Relaxed structures: P21/c SrNb2O6(011) on Fd-3m Ge(100)

1 cell of SrNb2O6(011) on 6 of Ge(100), with [100] along [011]; the film is strained by +4.1% and −2.7% in the plane and −0.2% along its normal. The learned potential PET-MAD placed the film on the substrate, for up to three pairs of terminations. DFT then relaxed up to 6 Å on each side of the interface, with the rest of the substrate held and the rest of the film rigid, and the same atoms of each slab alone.

The interface (96 Ge, 12 H, 32 Nb, 96 O and 16 Sr atoms), relaxed in r2SCAN+rVV10:
252
Lattice="8.0016 0 0 0 12.0024 0 0 0 56" pbc="T T F"
H 1.194 2.016 6.584
H 2.812 2.007 6.589
H 5.195 2.016 6.584
H 6.813 2.007 6.589
H 1.194 6.016 6.584
H 2.812 6.008 6.589
H 5.195 6.016 6.584
H 6.813 6.008 6.589
H 1.194 10.017 6.584
H 2.812 10.009 6.589
H 5.195 10.017 6.584
H 6.813 10.009 6.589
Ge 0.005 2.009 7.528
Ge 4.006 2.009 7.528
Ge 0.005 6.01 7.528
Ge 4.006 6.01 7.528
Ge 0.005 10.011 7.528
Ge 4.006 10.011 7.528
Ge 0.003 0.008 8.906
Ge 4.004 0.008 8.906
Ge 0.003 4.009 8.906
Ge 4.004 4.009 8.906
Ge 0.003 8.01 8.906
Ge 4.004 8.01 8.906
Ge 2.004 0.005 10.315
Ge 6.004 0.005 10.315
Ge 2.004 4.005 10.315
Ge 6.004 4.005 10.315
Ge 2.004 8.006 10.315
Ge 6.004 8.006 10.315
Ge 2.001 2.004 11.736
Ge 6.002 2.004 11.736
Ge 2.001 6.005 11.736
Ge 6.002 6.005 11.736
Ge 2.001 10.006 11.736
Ge 6.002 10.006 11.736
Ge 0 2 13.153
Ge 4.001 2 13.153
Ge 0 6.001 13.153
Ge 4.001 6.001 13.153
Ge 0 10.002 13.153
Ge 4.001 10.002 13.153
Ge 0 0 14.567
Ge 4.001 0 14.567
Ge 0 4.001 14.567
Ge 4.001 4.001 14.567
Ge 0 8.002 14.567
Ge 4.001 8.002 14.567
Ge 2 0 15.982
Ge 6.001 0 15.982
Ge 2 4.001 15.982
Ge 6.001 4.001 15.982
Ge 2 8.002 15.982
Ge 6.001 8.002 15.982
Ge 2 2 17.396
Ge 6.001 2 17.396
Ge 2 6.001 17.396
Ge 6.001 6.001 17.396
Ge 2 10.002 17.396
Ge 6.001 10.002 17.396
Ge 0 2 18.811
Ge 4.001 2 18.811
Ge 0 6.001 18.811
Ge 4.001 6.001 18.811
Ge 0 10.002 18.811
Ge 4.001 10.002 18.811
Ge 0 0 20.225
Ge 4.001 0 20.225
Ge 0 4.001 20.225
Ge 4.001 4.001 20.225
Ge 0 8.002 20.225
Ge 4.001 8.002 20.225
Ge 2 0 21.64
Ge 6.001 0 21.64
Ge 2 4.001 21.64
Ge 6.001 4.001 21.64
Ge 2 8.002 21.64
Ge 6.001 8.002 21.64
Ge 2 2 23.054
Ge 6.001 2 23.054
Ge 2 6.001 23.054
Ge 6.001 6.001 23.054
Ge 2 10.002 23.054
Ge 6.001 10.002 23.054
Ge 0.011 1.968 24.424
Ge 0.003 6.01 24.41
Ge 0.004 10.048 24.415
Ge 3.996 1.99 24.543
Ge 3.991 5.998 24.528
Ge 3.998 10.029 24.547
Ge 7.982 8.035 25.746
Ge 7.998 3.996 25.753
Ge 7.978 12 25.871
Ge 4.025 4.003 25.994
Ge 4.027 8.008 25.98
Ge 3.967 0.012 26.064
Ge 1.923 3.837 27.324
Ge 6.136 3.989 27.302
Ge 6.117 7.911 27.319
Ge 1.92 8.069 27.292
Ge 6.064 0.101 27.426
Ge 1.858 0.1 27.453
Ge 1.004 5.971 28.104
Ge 1.183 10 28.644
Ge 6.604 9.958 28.608
Ge 6.702 5.96 28.75
Ge 6.615 2.094 28.798
Ge 1.168 2.052 28.866
Sr 3.87 5.462 30.141
O 2.088 9.79 30.206
O 5.7 9.782 30.189
Sr 3.907 11.587 30.474
O 3.885 2.159 30.94
O 2.178 6.93 31.114
O 5.51 6.968 31.198
O 1.749 0.416 31.463
O 6.037 0.446 31.454
Nb 2.156 2.412 31.494
Nb 6.132 2.478 31.549
O 7.895 8.591 31.521
O 2.214 4.322 31.551
O 5.526 4.294 31.553
O 7.919 2.699 31.772
Nb 2.083 8.69 31.82
Nb 6.107 8.675 31.772
O 3.863 8.971 32.191
O 7.824 5.654 32.45
Nb 1.574 5.763 32.808
Nb 5.704 5.784 32.927
O 3.898 11.787 33.047
O 3.892 5.877 33.218
O 1.508 10.125 33.172
O 6.241 10.134 33.176
Nb 5.722 11.948 33.293
Nb 1.626 11.983 33.333
O 2.12 2.074 33.372
O 5.666 2.069 33.368
O 1.674 7.566 33.531
O 6.101 7.566 33.58
O 7.866 0.358 33.698
Sr 7.901 2.785 34.54
O 1.53 4.835 34.481
O 6.229 4.787 34.479
Sr 3.882 8.062 34.83
Sr 7.886 8.886 34.836
O 2.268 0.153 35.233
Sr 3.898 2.185 35.221
O 5.531 0.19 35.278
O 3.904 4.584 36.02
O 2.124 9.4 36.12
O 5.646 9.405 36.129
O 1.657 2.892 36.381
O 6.134 2.893 36.382
Nb 2.151 4.936 36.409
O 7.886 11.028 36.439
Nb 6.089 4.987 36.464
O 5.51 6.802 36.542
O 2.296 6.818 36.586
O 7.892 5.171 36.741
Nb 6.088 11.165 36.781
Nb 2.158 11.175 36.852
O 7.885 8.136 37.328
O 3.909 11.277 37.364
Nb 1.636 8.24 37.839
O 3.902 2.236 37.944
Nb 5.705 8.253 37.911
O 1.495 0.593 38.104
O 6.284 0.608 38.152
Nb 5.704 2.423 38.225
O 3.907 8.39 38.247
Nb 1.639 2.476 38.279
O 2.139 4.513 38.304
O 5.657 4.514 38.304
O 1.669 10.015 38.572
O 6.147 10.01 38.564
O 7.89 2.831 38.666
O 6.269 7.244 39.437
Sr 7.903 5.229 39.492
O 1.523 7.26 39.466
Sr 3.905 10.486 39.85
Sr 7.905 11.39 39.814
O 2.283 2.608 40.192
O 5.539 2.627 40.223
Sr 3.906 4.644 40.168
O 3.918 7.044 40.991
O 2.138 11.86 41.091
O 5.661 11.865 41.1
O 7.901 1.486 41.41
O 1.671 5.352 41.352
O 6.149 5.353 41.353
Nb 2.166 7.396 41.38
Nb 6.103 7.447 41.435
O 5.524 9.262 41.513
O 2.31 9.278 41.557
O 7.907 7.631 41.712
Nb 2.172 1.633 41.823
Nb 6.103 1.622 41.752
O 3.924 1.735 42.335
O 7.899 10.596 42.299
Nb 1.65 10.7 42.81
O 3.917 4.696 42.915
Nb 5.72 10.713 42.882
O 1.51 3.053 43.075
O 6.299 3.068 43.123
Nb 1.654 4.936 43.25
Nb 5.718 4.883 43.196
O 3.922 10.85 43.218
O 2.154 6.973 43.275
O 5.672 6.974 43.275
O 1.683 0.473 43.543
O 6.162 0.468 43.535
O 7.904 5.291 43.637
Sr 7.895 7.665 44.401
O 1.569 9.676 44.42
O 6.255 9.654 44.404
Sr 3.951 1.051 44.879
Sr 7.968 1.794 44.906
Sr 3.879 7.059 45.042
O 2.236 5.108 45.166
O 5.607 5.113 45.165
O 2.177 2.433 46.005
O 5.777 2.408 46.013
O 3.94 9.472 46.007
O 1.599 7.711 46.278
O 6.05 7.678 46.284
Nb 2.163 9.94 46.307
Nb 6.072 9.957 46.344
O 5.661 11.734 46.436
O 2.266 11.751 46.417
O 7.913 10.008 46.576
O 7.909 4.131 46.664
Nb 2.241 4.1 46.82
Nb 6.043 4.087 46.751
O 4.008 4.356 47.157
O 7.998 1.014 47.369
O 3.931 1.192 47.915
Nb 1.827 1.152 47.965
Nb 5.8 1.17 47.993
Nb 5.705 7.43 48.063
Nb 1.691 7.467 48.086
O 1.698 5.59 48.23
O 3.861 7.307 48.203
O 2.092 9.435 48.179
O 6.253 5.657 48.323
O 5.861 9.375 48.253
O 1.763 2.978 48.528
O 6.155 2.976 48.533
O 0.013 7.749 48.864
Sr 7.958 10.486 49.12
Sr 7.976 4.291 49.338
O 1.635 0.179 49.436
O 6.232 0.16 49.391

The strained slab of P21/c SrNb2O6(011) alone (32 Nb, 96 O and 16 Sr atoms), relaxed in r2SCAN+rVV10:
144
Lattice="8.0016 0 0 0 12.0024 0 0 0 33.6" pbc="T T F"
O 2.213 9.715 7.198
O 5.639 9.737 7.248
Sr 3.882 5.609 7.298
Sr 3.899 11.413 7.5
O 3.843 2.156 7.744
O 2.096 6.914 8.105
O 5.708 6.914 8.104
O 5.591 4.236 8.345
O 1.764 0.457 8.438
O 5.992 0.515 8.367
O 7.999 2.588 8.371
O 2.174 4.301 8.44
Nb 2.159 2.421 8.525
Nb 6.153 2.46 8.544
Nb 6.061 8.726 8.649
Nb 2.034 8.745 8.676
O 7.931 8.693 8.725
O 3.869 8.881 9.258
O 7.847 5.535 9.464
Nb 1.613 5.796 9.806
Nb 5.812 5.811 9.879
O 3.942 5.778 9.976
O 3.946 11.903 10.05
O 1.611 10.158 10.209
O 6.2 10.171 10.195
O 2.252 2.18 10.336
O 5.838 2.207 10.328
Nb 5.789 11.949 10.275
Nb 1.693 11.972 10.318
O 7.919 0.418 10.623
O 1.688 7.471 10.618
O 6.078 7.495 10.614
O 1.616 4.793 11.464
O 6.245 4.779 11.461
Sr 7.982 2.841 11.59
Sr 3.894 8.104 11.733
Sr 7.91 8.853 11.75
O 2.29 0.224 12.21
O 5.605 0.244 12.223
Sr 3.967 2.233 12.221
O 3.956 4.614 12.989
O 2.175 9.43 13.089
O 5.698 9.434 13.098
O 1.708 2.921 13.351
O 6.186 2.922 13.352
Nb 2.203 4.965 13.378
Nb 6.141 5.016 13.434
O 7.938 11.057 13.409
O 5.561 6.831 13.511
O 2.347 6.847 13.555
O 7.944 5.2 13.711
Nb 2.209 11.204 13.821
Nb 6.14 11.194 13.75
O 7.937 8.165 14.297
O 3.961 11.307 14.333
Nb 1.687 8.27 14.809
O 3.954 2.265 14.913
Nb 5.757 8.282 14.881
O 1.547 0.623 15.074
O 6.336 0.637 15.121
Nb 1.691 2.506 15.248
Nb 5.755 2.453 15.194
O 3.959 8.42 15.217
O 2.191 4.543 15.273
O 5.709 4.543 15.273
O 1.721 10.044 15.541
O 6.199 10.04 15.533
O 7.942 2.86 15.636
O 1.575 7.29 16.435
O 6.321 7.273 16.406
Sr 7.955 5.258 16.462
Sr 3.956 10.515 16.819
Sr 7.957 11.419 16.784
Sr 3.957 4.674 17.137
O 2.335 2.637 17.162
O 5.591 2.656 17.192
O 3.97 7.074 17.96
O 2.19 11.889 18.06
O 5.712 11.894 18.069
O 1.723 5.381 18.322
O 6.2 5.382 18.323
Nb 2.217 7.425 18.349
O 7.952 1.515 18.38
Nb 6.155 7.476 18.404
O 2.362 9.307 18.526
O 5.576 9.291 18.482
Nb 6.155 1.651 18.721
O 7.958 7.66 18.682
Nb 2.224 1.662 18.792
O 3.975 1.764 19.304
O 7.951 10.625 19.268
Nb 1.702 10.73 19.779
O 3.968 4.725 19.884
Nb 5.772 10.742 19.852
O 1.562 3.083 20.045
O 6.351 3.097 20.092
Nb 5.77 4.913 20.165
Nb 1.706 4.965 20.219
O 2.206 7.003 20.244
O 5.723 7.003 20.244
O 3.973 10.88 20.188
O 1.735 0.502 20.512
O 6.214 0.497 20.505
O 7.956 5.32 20.607
Sr 7.947 7.694 21.37
O 1.621 9.705 21.39
O 6.307 9.683 21.373
Sr 4.003 1.081 21.849
Sr 0.018 1.824 21.875
Sr 3.931 7.089 22.012
O 2.288 5.137 22.135
O 5.659 5.143 22.135
O 5.829 2.437 22.982
O 2.229 2.462 22.974
O 3.991 9.501 22.977
O 1.651 7.741 23.248
O 6.102 7.707 23.253
Nb 2.215 9.969 23.276
Nb 6.124 9.987 23.313
O 2.318 11.781 23.387
O 5.713 11.763 23.405
O 7.965 10.038 23.546
O 7.961 4.16 23.634
Nb 6.095 4.116 23.721
Nb 2.293 4.129 23.789
O 4.059 4.386 24.126
O 0.048 1.044 24.339
Nb 1.878 1.181 24.934
O 3.982 1.221 24.884
Nb 5.851 1.199 24.963
Nb 5.756 7.46 25.033
Nb 1.743 7.497 25.055
O 2.144 9.464 25.149
O 1.749 5.62 25.199
O 3.913 7.336 25.172
O 5.913 9.404 25.222
O 6.304 5.687 25.292
O 1.815 3.007 25.498
O 6.207 3.006 25.503
O 0.065 7.778 25.833
Sr 0.008 10.515 26.09
Sr 0.026 4.321 26.308
O 1.687 0.209 26.405
O 6.284 0.19 26.361

The interface (96 Ge, 12 H, 32 Nb, 96 O and 16 Sr atoms), relaxed in r2SCAN+rVV10:
252
Lattice="8.0016 0 0 0 12.0024 0 0 0 56" pbc="T T F"
H 1.194 2.016 6.612
H 2.812 2.007 6.618
H 5.195 2.016 6.612
H 6.813 2.007 6.618
H 1.194 6.016 6.612
H 2.812 6.008 6.618
H 5.195 6.016 6.612
H 6.813 6.008 6.618
H 1.194 10.017 6.612
H 2.812 10.009 6.618
H 5.195 10.017 6.612
H 6.813 10.009 6.618
Ge 0.005 2.009 7.557
Ge 4.006 2.009 7.557
Ge 0.005 6.01 7.557
Ge 4.006 6.01 7.557
Ge 0.005 10.011 7.557
Ge 4.006 10.011 7.557
Ge 0.003 0.008 8.934
Ge 4.004 0.008 8.934
Ge 0.003 4.009 8.934
Ge 4.004 4.009 8.934
Ge 0.003 8.01 8.934
Ge 4.004 8.01 8.934
Ge 2.004 0.005 10.343
Ge 6.004 0.005 10.343
Ge 2.004 4.005 10.343
Ge 6.004 4.005 10.343
Ge 2.004 8.006 10.343
Ge 6.004 8.006 10.343
Ge 2.001 2.004 11.764
Ge 6.002 2.004 11.764
Ge 2.001 6.005 11.764
Ge 6.002 6.005 11.764
Ge 2.001 10.006 11.764
Ge 6.002 10.006 11.764
Ge 0 2 13.181
Ge 4.001 2 13.181
Ge 0 6.001 13.181
Ge 4.001 6.001 13.181
Ge 0 10.002 13.181
Ge 4.001 10.002 13.181
Ge 0 0 14.596
Ge 4.001 0 14.596
Ge 0 4.001 14.596
Ge 4.001 4.001 14.596
Ge 0 8.002 14.596
Ge 4.001 8.002 14.596
Ge 2 0 16.01
Ge 6.001 0 16.01
Ge 2 4.001 16.01
Ge 6.001 4.001 16.01
Ge 2 8.002 16.01
Ge 6.001 8.002 16.01
Ge 2 2 17.425
Ge 6.001 2 17.425
Ge 2 6.001 17.425
Ge 6.001 6.001 17.425
Ge 2 10.002 17.425
Ge 6.001 10.002 17.425
Ge 0 2 18.839
Ge 4.001 2 18.839
Ge 0 6.001 18.839
Ge 4.001 6.001 18.839
Ge 0 10.002 18.839
Ge 4.001 10.002 18.839
Ge 0 0 20.254
Ge 4.001 0 20.254
Ge 0 4.001 20.254
Ge 4.001 4.001 20.254
Ge 0 8.002 20.254
Ge 4.001 8.002 20.254
Ge 2 0 21.668
Ge 6.001 0 21.668
Ge 2 4.001 21.668
Ge 6.001 4.001 21.668
Ge 2 8.002 21.668
Ge 6.001 8.002 21.668
Ge 2 2 23.083
Ge 6.001 2 23.083
Ge 2 6.001 23.083
Ge 6.001 6.001 23.083
Ge 2 10.002 23.083
Ge 6.001 10.002 23.083
Ge 8 1.992 24.437
Ge 0.002 5.969 24.512
Ge 4.003 6.089 24.506
Ge 4.009 9.93 24.492
Ge 8 10.031 24.521
Ge 3.998 1.992 24.551
Ge 0.019 0.089 25.915
Ge 0.01 3.911 25.901
Ge 3.976 4.102 25.886
Ge 0.008 7.99 25.89
Ge 3.999 11.899 25.899
Ge 3.99 8.015 26.081
Ge 5.997 4.042 27.321
Ge 2.008 11.908 27.343
Ge 6.033 11.851 27.345
Ge 2.004 3.932 27.357
Ge 6.107 8.092 27.44
Ge 1.887 8.088 27.473
Ge 5.058 1.95 28.209
Ge 2.718 1.92 28.644
Ge 1.303 5.936 28.66
Ge 6.684 5.991 28.683
Ge 6.725 10.037 28.859
Ge 1.293 10.08 28.864
Sr 7.898 2.116 30.201
O 2.184 5.788 30.246
O 5.741 5.795 30.233
Sr 3.977 7.626 30.487
O 4.008 10.151 31.026
O 5.788 2.911 31.143
O 2.05 2.948 31.193
O 7.942 4.549 31.436
O 1.838 8.429 31.488
O 6.129 8.408 31.49
Nb 2.264 10.463 31.51
O 2.2 0.332 31.605
O 5.769 0.318 31.553
Nb 6.193 10.459 31.577
Nb 6.146 4.666 31.802
O 7.993 10.659 31.764
Nb 2.161 4.704 31.872
O 3.967 4.889 32.204
O 7.962 1.679 32.537
Nb 5.724 1.738 32.914
Nb 1.77 1.768 32.914
O 3.988 7.736 33.07
O 1.549 6.12 33.164
O 6.354 6.102 33.212
O 3.926 1.867 33.28
Nb 5.809 7.92 33.319
Nb 1.706 7.999 33.341
O 5.743 10.05 33.4
O 2.21 10.067 33.396
O 6.136 3.541 33.564
O 1.801 3.585 33.623
O 7.948 8.358 33.725
O 1.609 0.8 34.546
O 6.283 0.796 34.488
Sr 7.981 10.783 34.555
Sr 3.979 4.057 34.891
Sr 7.966 4.858 34.878
O 2.352 8.128 35.258
O 5.615 8.169 35.308
Sr 3.978 10.16 35.262
O 3.99 0.57 36.055
O 2.209 5.386 36.155
O 5.732 5.391 36.164
Nb 2.237 0.921 36.444
O 1.742 10.88 36.416
O 6.22 10.881 36.417
Nb 6.175 0.973 36.499
O 7.972 7.014 36.474
O 2.381 2.803 36.621
O 5.595 2.788 36.577
O 7.978 1.157 36.776
Nb 6.174 7.15 36.815
Nb 2.244 7.161 36.886
O 7.971 4.122 37.363
O 3.995 7.263 37.398
Nb 1.722 4.226 37.874
Nb 5.791 4.239 37.946
O 3.988 10.224 37.978
O 1.581 8.581 38.139
O 6.37 8.596 38.186
O 2.225 0.499 38.338
O 5.743 0.5 38.339
O 3.993 4.376 38.282
Nb 5.79 10.411 38.26
Nb 1.725 10.464 38.314
O 1.755 6.001 38.606
O 6.233 5.996 38.599
O 7.976 10.819 38.701
Sr 7.989 1.215 39.527
O 1.609 3.246 39.501
O 6.355 3.229 39.471
Sr 7.991 7.376 39.849
Sr 3.99 6.472 39.885
Sr 3.991 0.63 40.202
O 2.369 10.596 40.227
O 5.625 10.615 40.258
O 4.004 3.03 41.026
O 2.224 7.846 41.126
O 5.746 7.851 41.135
O 1.757 1.337 41.387
O 6.234 1.339 41.388
Nb 2.252 3.381 41.415
O 7.986 9.474 41.445
Nb 6.189 3.433 41.47
O 5.61 5.248 41.548
O 2.396 5.263 41.592
O 7.993 3.617 41.747
Nb 6.189 9.61 41.786
Nb 2.258 9.621 41.857
O 7.985 6.582 42.334
O 4.01 9.723 42.37
Nb 1.736 6.686 42.845
O 4.002 0.681 42.95
Nb 5.806 6.699 42.917
O 1.596 11.041 43.11
Nb 5.804 0.869 43.231
O 6.385 11.056 43.157
Nb 1.74 0.922 43.285
O 2.24 2.959 43.309
O 5.757 2.96 43.31
O 4.008 6.836 43.253
O 1.769 8.461 43.578
O 6.248 8.456 43.57
O 7.99 1.276 43.672
Sr 7.98 3.673 44.417
O 6.338 5.652 44.443
O 1.648 5.694 44.478
Sr 4.046 9.064 44.892
Sr 0.032 9.808 44.887
Sr 3.975 3.021 45.097
O 2.355 1.079 45.171
O 5.695 1.066 45.219
O 4.008 5.417 46.04
O 2.226 10.357 46.032
O 5.88 10.377 46.074
O 1.675 3.675 46.292
O 6.149 3.682 46.304
Nb 2.26 5.904 46.374
Nb 6.146 5.939 46.402
O 0.064 0.059 46.478
O 2.456 7.718 46.54
O 5.639 7.71 46.488
O 7.986 6.04 46.631
Nb 2.204 0.056 46.798
Nb 6.25 0.071 46.803
O 4.02 0.231 47.196
O 0.054 8.999 47.36
Nb 1.859 9.121 47.978
Nb 5.962 9.12 47.997
Nb 1.71 3.38 48.096
Nb 5.827 3.378 48.087
O 1.843 1.545 48.222
O 6.216 1.553 48.242
O 2.159 5.351 48.23
O 4.067 9.315 48.186
O 3.983 3.272 48.252
O 5.912 5.375 48.265
O 1.914 10.938 48.559
O 6.219 10.941 48.564
O 7.989 3.706 48.779
Sr 0.037 6.381 49.185
O 1.698 8.125 49.437
O 6.382 8.117 49.405
Sr 4.069 11.475 49.422

The strained slab of P21/c SrNb2O6(011) alone (32 Nb, 96 O and 16 Sr atoms), relaxed in r2SCAN+rVV10:
144
Lattice="8.0016 0 0 0 12.0024 0 0 0 33.6" pbc="T T F"
O 2.315 5.674 7.221
Sr 7.954 2.299 7.25
O 5.646 5.678 7.257
Sr 3.98 7.417 7.476
O 4.025 10.115 7.854
O 2.102 2.864 8.11
O 5.814 2.853 8.105
O 0.032 10.529 8.321
O 1.857 8.447 8.418
O 6.099 8.422 8.385
O 5.798 0.242 8.457
O 2.154 0.252 8.457
O 7.964 4.493 8.489
Nb 2.291 10.418 8.536
Nb 6.188 10.415 8.542
Nb 2.161 4.688 8.693
Nb 6.068 4.681 8.673
O 3.967 4.814 9.299
O 7.996 1.586 9.476
Nb 5.771 1.73 9.865
Nb 1.822 1.751 9.867
O 4.033 7.781 10.033
O 1.584 6.101 10.123
O 3.946 1.748 10.184
O 6.376 6.104 10.174
Nb 1.762 7.919 10.284
Nb 5.877 7.878 10.255
O 2.337 10.131 10.344
O 5.901 10.117 10.333
O 6.132 3.44 10.584
O 1.796 3.46 10.626
O 0.009 8.385 10.62
O 6.323 0.734 11.443
O 1.655 0.73 11.492
Sr 0.043 10.788 11.574
Sr 3.99 4.018 11.785
Sr 7.974 4.755 11.774
O 2.369 8.125 12.188
O 5.683 8.163 12.219
Sr 4.042 10.143 12.235
O 4.03 0.54 12.989
O 2.249 5.356 13.089
O 5.772 5.361 13.098
O 1.782 10.85 13.35
Nb 2.277 0.892 13.378
Nb 6.215 0.943 13.433
O 0.01 6.984 13.408
O 6.26 10.851 13.351
O 5.635 2.758 13.511
O 2.421 2.774 13.555
O 0.016 1.127 13.71
Nb 6.214 7.12 13.749
Nb 2.283 7.131 13.82
O 0.009 4.092 14.297
O 4.035 7.233 14.332
Nb 1.761 4.196 14.808
Nb 5.831 4.209 14.88
O 4.028 10.194 14.912
O 1.621 8.552 15.073
O 6.41 8.566 15.12
O 4.033 4.346 15.216
Nb 1.765 10.435 15.248
Nb 5.829 10.382 15.194
O 2.265 0.469 15.272
O 5.783 0.47 15.273
O 1.795 5.971 15.54
O 6.273 5.966 15.533
O 0.014 10.789 15.635
O 1.649 3.216 16.435
O 6.395 3.2 16.405
Sr 0.027 1.185 16.461
Sr 4.03 6.442 16.819
Sr 0.029 7.346 16.783
Sr 4.031 0.601 17.137
O 2.409 10.566 17.161
O 5.665 10.585 17.192
O 4.044 3 17.96
O 2.264 7.816 18.06
O 5.786 7.821 18.069
O 1.797 1.308 18.321
O 6.274 1.309 18.322
Nb 2.292 3.352 18.349
Nb 6.229 3.403 18.404
O 0.025 9.444 18.379
O 2.436 5.234 18.526
O 5.65 5.218 18.482
O 0.031 3.587 18.681
Nb 6.229 9.581 18.72
Nb 2.298 9.591 18.791
O 0.024 6.552 19.268
O 4.049 9.694 19.304
Nb 1.776 6.656 19.779
O 4.042 0.652 19.884
Nb 5.846 6.669 19.851
O 1.635 11.012 20.044
O 6.425 11.026 20.091
Nb 5.844 0.839 20.165
Nb 1.78 0.892 20.219
O 2.28 2.929 20.243
O 5.797 2.93 20.244
O 4.047 6.806 20.187
O 1.809 8.431 20.512
O 6.288 8.426 20.504
O 0.029 1.247 20.606
Sr 0.018 3.643 21.351
O 6.378 5.622 21.377
O 1.688 5.664 21.412
Sr 4.086 9.034 21.826
Sr 0.071 9.778 21.821
Sr 4.015 2.991 22.031
O 2.395 1.049 22.105
O 5.735 1.036 22.153
O 4.048 5.388 22.974
O 2.266 10.327 22.966
O 5.92 10.347 23.008
O 1.715 3.645 23.226
O 6.189 3.653 23.238
Nb 2.3 5.874 23.308
Nb 6.186 5.909 23.336
O 0.104 0.029 23.412
O 5.678 7.68 23.422
O 2.495 7.688 23.474
O 0.024 6.011 23.565
Nb 2.244 0.027 23.732
Nb 6.29 0.041 23.737
O 4.06 0.201 24.13
O 0.093 8.969 24.294
Nb 1.899 9.091 24.912
Nb 6.002 9.091 24.931
Nb 5.867 3.348 25.021
Nb 1.749 3.35 25.03
O 4.106 9.286 25.12
O 1.883 1.515 25.156
O 6.256 1.524 25.176
O 4.022 3.243 25.186
O 2.199 5.321 25.164
O 5.951 5.345 25.199
O 1.954 10.908 25.493
O 6.259 10.912 25.498
O 0.027 3.676 25.713
Sr 0.076 6.351 26.119
O 6.421 8.088 26.339
O 1.737 8.095 26.371
Sr 4.109 11.445 26.356
